Relaxed structures: R-3m CdCN2(01-12) on Cmcm Ta3N5(110)

3 cells of CdCN2(01-12) on 1 of Ta3N5(110), with [01-1-1] along [1-10]; the film is strained by +3.8% and −3.1% in the plane and −0.9% along its normal. The learned potential PET-MAD placed the film on the substrate, for up to three pairs of terminations. DFT then relaxed up to 6 Å on each side of the interface, with the rest of the substrate held and the rest of the film rigid, and the same atoms of each slab alone.

The interface (21 C, 21 Cd, 112 N and 42 Ta atoms), relaxed in r2SCAN+rVV10:
196
Lattice="5.4743 0 0 0 10.272 0 0 0 57.6" pbc="T T F"
N 0.017 5.902 7.292
N 0.022 9.509 7.294
N 0.725 2.568 7.595
Ta 0.86 7.705 7.828
Ta 1.366 0.642 8.013
Ta 1.364 4.5 8.013
N 2.422 6.398 8.135
N 2.427 9.009 8.13
N 3.302 1.212 8.495
N 3.303 3.927 8.49
Ta 4.069 5.758 8.771
Ta 4.071 9.65 8.773
Ta 4.644 2.568 9.048
N 5.16 7.705 9.319
N 0.367 0.751 9.581
N 0.366 4.384 9.58
N 3.914 5.898 10.886
N 3.913 9.512 10.885
N 4.569 2.568 11.142
Ta 4.955 7.702 11.345
Ta 0.092 0.607 11.573
Ta 0.092 4.526 11.573
N 0.919 6.36 11.926
N 0.922 9.046 11.927
N 1.83 1.224 12.193
N 1.83 3.912 12.193
Ta 2.659 5.753 12.507
Ta 2.659 9.655 12.507
Ta 3.265 2.568 12.736
N 3.649 7.704 12.881
N 4.333 0.757 13.14
N 4.333 4.379 13.14
N 2.53 5.893 14.529
N 2.53 9.515 14.529
N 3.214 2.568 14.788
Ta 3.597 7.704 14.933
Ta 4.203 0.617 15.162
Ta 4.203 4.519 15.162
N 5.033 6.36 15.476
N 5.033 9.048 15.476
N 0.459 1.224 15.817
N 0.459 3.912 15.817
Ta 1.289 5.753 16.131
Ta 1.289 9.655 16.131
Ta 1.895 2.568 16.36
N 2.278 7.704 16.505
N 2.962 0.757 16.764
N 2.962 4.379 16.764
N 1.159 5.893 18.152
N 1.159 9.515 18.152
N 1.843 2.568 18.411
Ta 2.226 7.704 18.556
Ta 2.832 0.617 18.785
Ta 2.832 4.519 18.785
N 3.662 6.36 19.099
N 3.662 9.048 19.099
N 4.563 1.224 19.44
N 4.563 3.912 19.44
Ta 5.392 5.753 19.754
Ta 5.392 9.655 19.754
Ta 0.524 2.568 19.983
N 0.907 7.704 20.128
N 1.591 0.757 20.387
N 1.591 4.379 20.387
N 5.263 5.893 21.776
N 5.263 9.515 21.776
N 0.472 2.568 22.035
Ta 0.856 7.704 22.18
Ta 1.462 0.617 22.409
Ta 1.462 4.519 22.409
N 2.291 6.36 22.723
N 2.291 9.048 22.723
N 3.192 1.224 23.064
N 3.192 3.912 23.064
Ta 4.021 5.753 23.377
Ta 4.021 9.655 23.377
Ta 4.627 2.568 23.607
N 5.011 7.704 23.752
N 0.221 0.757 24.01
N 0.221 4.379 24.01
N 3.892 5.893 25.399
N 3.892 9.515 25.399
N 4.576 2.568 25.658
Ta 4.959 7.704 25.803
Ta 0.091 0.617 26.032
Ta 0.091 4.519 26.032
N 0.919 6.359 26.338
N 0.919 9.049 26.338
N 1.821 1.221 26.664
N 1.821 3.915 26.663
Ta 2.654 5.755 26.985
Ta 2.654 9.653 26.985
Ta 3.254 2.568 27.203
N 3.638 7.704 27.384
N 4.312 0.749 27.638
N 4.313 4.387 27.638
N 2.47 5.889 29.006
N 2.47 9.518 29.006
N 3.143 2.568 29.224
Ta 3.598 7.704 29.464
Ta 4.185 0.606 29.684
Ta 4.185 4.529 29.684
N 4.998 6.351 30.051
N 4.997 9.057 30.052
N 0.424 1.226 30.279
N 0.424 3.909 30.279
Ta 1.347 5.76 30.596
Ta 1.347 9.649 30.596
Ta 1.89 2.569 30.733
N 2.227 7.704 30.949
N 2.871 0.787 31.226
N 2.872 4.35 31.226
N 1.06 5.918 32.823
N 1.06 9.489 32.823
N 1.292 2.568 32.941
Cd 2.721 7.704 33.175
C 5.412 6.004 33.312
C 5.412 9.403 33.311
Cd 2.88 0.842 33.436
C 0.142 2.568 33.377
Cd 2.88 4.294 33.436
N 4.481 2.568 33.838
N 4.297 6.088 33.814
N 4.297 9.32 33.814
N 2.441 7.702 35.611
N 2.538 0.856 35.726
N 2.539 4.277 35.726
C 1.382 0.846 36.147
Cd 4.139 2.571 36.148
C 1.383 4.289 36.147
Cd 4.076 6.031 36.134
C 1.317 7.703 36.098
Cd 4.076 9.382 36.133
N 0.231 0.836 36.575
N 0.232 4.304 36.575
N 0.185 7.706 36.589
N 3.835 2.521 38.442
N 3.835 5.945 38.442
N 3.835 9.369 38.442
Cd 5.445 0.893 38.921
C 2.705 2.602 38.921
Cd 5.445 4.317 38.921
C 2.705 6.026 38.921
Cd 5.445 7.741 38.921
C 2.705 9.45 38.921
N 1.574 2.68 39.398
N 1.574 6.104 39.398
N 1.574 9.528 39.398
N 5.064 0.809 41.239
N 5.064 4.233 41.239
N 5.064 7.657 41.239
C 3.933 0.89 41.718
Cd 1.199 2.605 41.718
C 3.933 4.314 41.718
Cd 1.199 6.029 41.718
C 3.933 7.738 41.718
Cd 1.199 9.453 41.718
N 2.803 0.968 42.196
N 2.803 4.392 42.196
N 2.803 7.816 42.196
N 0.818 2.521 44.037
N 0.818 5.945 44.037
N 0.818 9.369 44.037
Cd 2.428 0.893 44.515
C 5.162 2.602 44.515
Cd 2.428 4.317 44.515
C 5.162 6.026 44.515
Cd 2.428 7.741 44.515
C 5.162 9.45 44.515
N 4.032 2.68 44.993
N 4.032 6.104 44.993
N 4.032 9.528 44.993
N 2.201 0.922 46.88
N 2.201 4.346 46.88
N 2.201 7.77 46.88
C 1.029 0.925 47.25
C 1.029 4.349 47.25
C 1.029 7.773 47.25
Cd 3.759 2.635 47.332
Cd 3.759 6.059 47.332
Cd 3.759 9.483 47.332
N 5.336 0.928 47.617
N 5.336 4.352 47.617
N 5.336 7.776 47.617
N 3.669 2.638 49.779
N 3.669 6.062 49.779
N 3.669 9.486 49.779
Cd 5.256 0.927 49.977
Cd 5.256 4.351 49.977
Cd 5.256 7.775 49.977
C 2.458 2.638 50.063
C 2.458 6.062 50.063
C 2.458 9.486 50.063
N 1.267 2.638 50.311
N 1.267 6.062 50.311
N 1.267 9.486 50.311

The strained slab of R-3m CdCN2(01-12) alone (21 C, 21 Cd and 42 N atoms), relaxed in r2SCAN+rVV10:
84
Lattice="5.4743 0 0 0 10.272 0 0 0 30.24" pbc="T T F"
N 1.113 2.56 6.512
N 1.113 5.985 6.512
N 1.113 9.409 6.512
C 5.4 2.561 6.778
C 5.399 5.985 6.778
C 5.399 9.409 6.777
Cd 2.596 0.849 6.873
Cd 2.596 4.273 6.873
Cd 2.596 7.697 6.873
N 4.191 2.561 7.077
N 4.191 5.985 7.077
N 4.191 9.409 7.077
N 2.505 0.847 9.202
N 2.505 4.271 9.202
N 2.504 7.695 9.202
Cd 4.082 2.562 9.516
Cd 4.082 5.987 9.516
Cd 4.082 9.41 9.516
C 1.338 0.849 9.58
C 1.338 4.273 9.58
C 1.338 7.697 9.58
N 0.168 0.851 9.956
N 0.168 4.275 9.956
N 0.168 7.699 9.956
N 3.818 2.516 11.845
N 3.818 5.94 11.845
N 3.818 9.364 11.845
Cd 5.428 0.888 12.323
C 2.688 2.597 12.323
Cd 5.428 4.312 12.323
C 2.688 6.021 12.323
Cd 5.428 7.736 12.323
C 2.688 9.445 12.323
N 1.557 2.675 12.801
N 1.557 6.099 12.801
N 1.557 9.523 12.801
N 5.047 0.804 14.642
N 5.047 4.228 14.642
N 5.047 7.652 14.642
C 3.917 0.885 15.121
Cd 1.183 2.6 15.121
C 3.917 4.309 15.121
Cd 1.183 6.024 15.121
C 3.917 7.733 15.121
Cd 1.183 9.448 15.121
N 2.786 0.963 15.598
N 2.786 4.387 15.598
N 2.786 7.811 15.598
N 0.801 2.516 17.439
N 0.801 5.94 17.439
N 0.801 9.364 17.439
Cd 2.411 0.888 17.918
C 5.146 2.597 17.918
Cd 2.411 4.312 17.918
C 5.146 6.021 17.918
Cd 2.411 7.736 17.918
C 5.146 9.445 17.918
N 4.015 2.675 18.396
N 4.015 6.099 18.396
N 4.015 9.523 18.396
N 2.185 0.917 20.283
N 2.185 4.341 20.283
N 2.185 7.765 20.283
C 1.012 0.92 20.652
Cd 3.742 2.63 20.735
C 1.012 4.344 20.652
Cd 3.742 6.054 20.735
C 1.012 7.768 20.652
Cd 3.742 9.478 20.735
N 5.32 0.923 21.02
N 5.32 4.347 21.02
N 5.32 7.771 21.02
N 3.652 2.633 23.182
N 3.652 6.057 23.182
N 3.652 9.481 23.182
Cd 5.24 0.922 23.38
Cd 5.24 4.346 23.38
Cd 5.24 7.77 23.38
C 2.441 2.633 23.466
C 2.441 6.057 23.466
C 2.441 9.481 23.466
N 1.25 2.632 23.714
N 1.25 6.056 23.714
N 1.25 9.48 23.714
